Relaxed structures: I4/mmm In(110) on Fm-3m NbN(100)

8 cells of In(110) on 9 of NbN(100), with [001] along [011]; the film is strained by −0.1% and −1.0% in the plane and +1.6% along its normal. The learned potential PET-MAD placed the film on the substrate, for up to three pairs of terminations. DFT then relaxed up to 6 Å on each side of the interface, with the rest of the substrate held and the rest of the film rigid, and the same atoms of each slab alone.

The interface (40 In, 54 N and 54 Nb atoms), relaxed in r2SCAN+rVV10:
148
Lattice="9.3429 0 0 0 9.3429 0 0 0 38.4" pbc="T T F"
N 0.008 0.002 7.569
N 3.122 0.002 7.569
N 6.237 0.002 7.569
N 0.008 3.116 7.569
N 3.122 3.116 7.569
N 6.237 3.116 7.569
N 0.008 6.23 7.569
N 3.122 6.23 7.569
N 6.237 6.23 7.569
Nb 1.563 1.558 7.844
Nb 4.677 1.558 7.844
Nb 7.792 1.558 7.844
Nb 1.563 4.672 7.844
Nb 4.677 4.672 7.844
Nb 7.792 4.672 7.844
Nb 1.563 7.786 7.844
Nb 4.677 7.786 7.844
Nb 7.792 7.786 7.844
Nb 0.001 0.001 9.767
Nb 3.115 0.001 9.767
Nb 6.229 0.001 9.767
Nb 0.001 3.116 9.767
Nb 3.115 3.116 9.767
Nb 6.229 3.116 9.767
Nb 0.001 6.23 9.767
Nb 3.115 6.23 9.767
Nb 6.229 6.23 9.767
N 1.558 1.559 9.955
N 4.673 1.559 9.955
N 7.787 1.559 9.955
N 1.558 4.673 9.955
N 4.673 4.673 9.955
N 7.787 4.673 9.955
N 1.558 7.788 9.955
N 4.673 7.788 9.955
N 7.787 7.788 9.955
N 0 0 12.12
N 3.114 0 12.12
N 6.229 0 12.12
Nb 1.557 1.557 12.12
Nb 4.671 1.557 12.12
Nb 7.786 1.557 12.12
N 0 3.114 12.12
N 3.114 3.114 12.12
N 6.229 3.114 12.12
Nb 1.557 4.671 12.12
Nb 4.671 4.671 12.12
Nb 7.786 4.671 12.12
N 0 6.229 12.12
N 3.114 6.229 12.12
N 6.229 6.229 12.12
Nb 1.557 7.786 12.12
Nb 4.671 7.786 12.12
Nb 7.786 7.786 12.12
Nb 9.339 0.212 14.27
N 4.627 1.394 14.276
N 1.754 1.555 14.289
N 7.634 1.631 14.287
Nb 0.021 2.932 14.261
Nb 3.294 3.147 14.265
Nb 6.018 3.123 14.317
N 7.765 4.482 14.278
N 1.556 4.67 14.262
N 4.685 4.863 14.338
Nb 6.412 6.241 14.264
Nb 9.163 6.206 14.305
Nb 3.083 6.401 14.285
N 1.353 7.798 14.254
Nb 3.096 9.147 14.29
Nb 6.27 9.293 14.293
N 4.792 7.734 14.357
N 7.879 7.902 14.357
Nb 1.729 7.806 16.428
N 6.105 0.04 16.502
N 3.153 0.15 16.465
Nb 7.821 1.417 16.489
Nb 1.53 1.607 16.509
Nb 4.684 1.724 16.457
N 9.278 3.03 16.456
N 6.397 3.132 16.486
N 3.011 3.181 16.456
Nb 1.411 4.688 16.51
Nb 7.934 4.725 16.482
N 3.132 6.11 16.479
N 6.251 6.268 16.487
N 0.021 6.421 16.507
N 0.151 9.33 16.461
Nb 4.706 4.591 16.577
Nb 4.586 7.814 16.605
Nb 7.81 7.964 16.605
Nb 6.172 0.046 18.636
N 1.555 1.591 18.579
N 7.834 1.61 18.639
Nb 6.16 3.072 18.59
Nb 3.3 3.206 18.627
Nb 0.009 3.324 18.619
Nb 0.095 6.227 18.611
Nb 6.292 6.241 18.636
Nb 3.06 6.26 18.609
N 1.55 7.88 18.632
Nb 3.212 9.215 18.613
Nb 9.18 9.303 18.626
N 4.61 1.551 18.673
N 1.638 4.653 18.718
N 7.761 4.715 18.701
N 4.741 4.777 18.779
N 4.727 7.714 18.805
N 7.755 7.761 18.798
In 1.738 1.623 21.082
In 6.462 1.619 21.489
In 4.052 3.831 21.544
In 1.782 6.311 21.52
In 4.05 8.735 21.545
In 8.865 3.899 21.564
In 6.425 6.242 21.635
In 8.868 8.708 21.586
In 8.819 1.631 23.835
In 1.778 3.936 23.835
In 6.455 3.942 23.799
In 4.099 6.296 23.783
In 8.788 6.303 23.787
In 6.46 8.628 23.776
In 1.783 8.666 23.843
In 4.099 1.62 23.866
In 1.77 1.67 26.173
In 6.442 1.67 26.173
In 4.106 4.005 26.173
In 8.777 4.005 26.173
In 1.77 6.341 26.173
In 6.442 6.341 26.173
In 4.106 8.677 26.173
In 8.777 8.677 26.173
In 4.106 1.664 28.518
In 8.777 1.664 28.518
In 1.77 3.999 28.518
In 6.441 3.999 28.518
In 4.106 6.335 28.518
In 8.777 6.335 28.518
In 1.77 8.671 28.518
In 6.441 8.671 28.518
In 1.77 1.668 30.882
In 6.442 1.668 30.882
In 4.106 4.003 30.882
In 8.777 4.003 30.882
In 1.77 6.339 30.882
In 6.442 6.339 30.882
In 4.106 8.675 30.882
In 8.777 8.675 30.882

The slab of Fm-3m NbN(100) alone (54 N and 54 Nb atoms), relaxed in r2SCAN+rVV10:
108
Lattice="9.3429 0 0 0 9.3429 0 0 0 25.6" pbc="T T F"
N 0.008 0.002 7.15
N 3.122 0.002 7.15
N 6.237 0.002 7.15
N 0.008 3.116 7.15
N 3.122 3.116 7.15
N 6.237 3.116 7.15
N 0.008 6.23 7.15
N 3.122 6.23 7.15
N 6.237 6.23 7.15
Nb 1.563 1.558 7.425
Nb 4.677 1.558 7.425
Nb 7.792 1.558 7.425
Nb 1.563 4.672 7.425
Nb 4.677 4.672 7.425
Nb 7.792 4.672 7.425
Nb 1.563 7.786 7.425
Nb 4.677 7.786 7.425
Nb 7.792 7.786 7.425
Nb 0.001 0.001 9.348
Nb 3.115 0.001 9.348
Nb 6.229 0.001 9.348
Nb 0.001 3.116 9.348
Nb 3.115 3.116 9.348
Nb 6.229 3.116 9.348
Nb 0.001 6.23 9.348
Nb 3.115 6.23 9.348
Nb 6.229 6.23 9.348
N 1.558 1.559 9.535
N 4.673 1.559 9.535
N 7.787 1.559 9.535
N 1.558 4.673 9.535
N 4.673 4.673 9.535
N 7.787 4.673 9.535
N 1.558 7.788 9.535
N 4.673 7.788 9.535
N 7.787 7.788 9.535
N 0 0 11.701
N 3.114 0 11.701
N 6.229 0 11.701
Nb 1.557 1.557 11.701
Nb 4.671 1.557 11.701
Nb 7.786 1.557 11.701
N 0 3.114 11.701
N 3.114 3.114 11.701
N 6.229 3.114 11.701
Nb 1.557 4.671 11.701
Nb 4.671 4.671 11.701
Nb 7.786 4.671 11.701
N 0 6.229 11.701
N 3.114 6.229 11.701
N 6.229 6.229 11.701
Nb 1.557 7.786 11.701
Nb 4.671 7.786 11.701
Nb 7.786 7.786 11.701
Nb 6.1 0.012 13.827
Nb 3.301 0.104 13.818
Nb 3.156 2.986 13.791
Nb 9.211 3.126 13.826
Nb 6.423 3.209 13.818
Nb 6.267 6.109 13.791
Nb 2.978 6.241 13.828
Nb 0.197 6.321 13.819
Nb 0.037 9.228 13.79
N 1.525 1.542 13.945
N 4.642 4.654 13.941
N 7.76 7.768 13.943
N 7.788 1.458 13.96
N 4.822 1.697 14.021
N 1.562 4.567 13.954
N 7.93 4.816 14.018
N 4.67 7.69 13.951
N 1.7 7.932 14.016
N 6.347 0.122 16.078
N 3.095 3.07 16.072
N 6.216 3.108 16.071
N 0.118 3.233 16.077
N 6.209 6.181 16.071
N 9.328 6.223 16.068
N 3.234 6.349 16.073
N 3.102 9.334 16.069
N 9.323 9.297 16.074
Nb 1.502 1.542 16.2
Nb 4.69 1.534 16.232
Nb 7.914 1.643 16.198
Nb 4.615 4.657 16.198
Nb 7.804 4.651 16.231
Nb 1.685 4.759 16.19
Nb 1.575 7.762 16.227
Nb 7.725 7.771 16.198
Nb 4.803 7.871 16.187
Nb 3.171 0.017 18.165
Nb 0.008 3.062 18.167
Nb 3.182 3.09 18.175
Nb 6.284 3.127 18.168
Nb 0.058 6.239 18.165
Nb 3.125 6.179 18.162
Nb 6.3 6.204 18.173
Nb 0.069 9.318 18.176
Nb 6.241 9.297 18.166
N 7.804 1.52 18.476
N 1.602 1.556 18.51
N 4.744 1.553 18.535
N 1.577 4.634 18.466
N 4.717 4.67 18.506
N 7.859 4.665 18.532
N 1.63 7.781 18.527
N 4.691 7.751 18.462
N 7.833 7.783 18.505

The strained slab of I4/mmm In(110) alone (40 In atoms), relaxed in r2SCAN+rVV10:
40
Lattice="9.3429 0 0 0 9.3429 0 0 0 23.04" pbc="T T F"
In 1.808 1.653 6.744
In 6.479 1.653 6.744
In 4.144 3.988 6.744
In 8.815 3.988 6.744
In 1.808 6.324 6.744
In 6.479 6.324 6.744
In 4.144 8.66 6.744
In 8.815 8.66 6.744
In 4.144 1.651 9.142
In 8.815 1.651 9.142
In 1.808 3.987 9.142
In 6.479 3.987 9.142
In 4.144 6.323 9.142
In 8.815 6.323 9.142
In 1.808 8.659 9.142
In 6.479 8.659 9.142
In 1.81 1.651 11.52
In 6.481 1.651 11.52
In 4.145 3.986 11.52
In 8.817 3.986 11.52
In 1.81 6.322 11.52
In 6.481 6.322 11.52
In 4.145 8.658 11.52
In 8.817 8.658 11.52
In 4.145 1.645 13.866
In 8.816 1.645 13.866
In 1.809 3.98 13.866
In 6.481 3.98 13.866
In 4.145 6.316 13.866
In 8.816 6.316 13.866
In 1.809 8.652 13.866
In 6.481 8.652 13.866
In 1.809 1.649 16.23
In 6.481 1.649 16.23
In 4.145 3.984 16.23
In 8.816 3.984 16.23
In 1.809 6.32 16.23
In 6.481 6.32 16.23
In 4.145 8.656 16.23
In 8.816 8.656 16.23
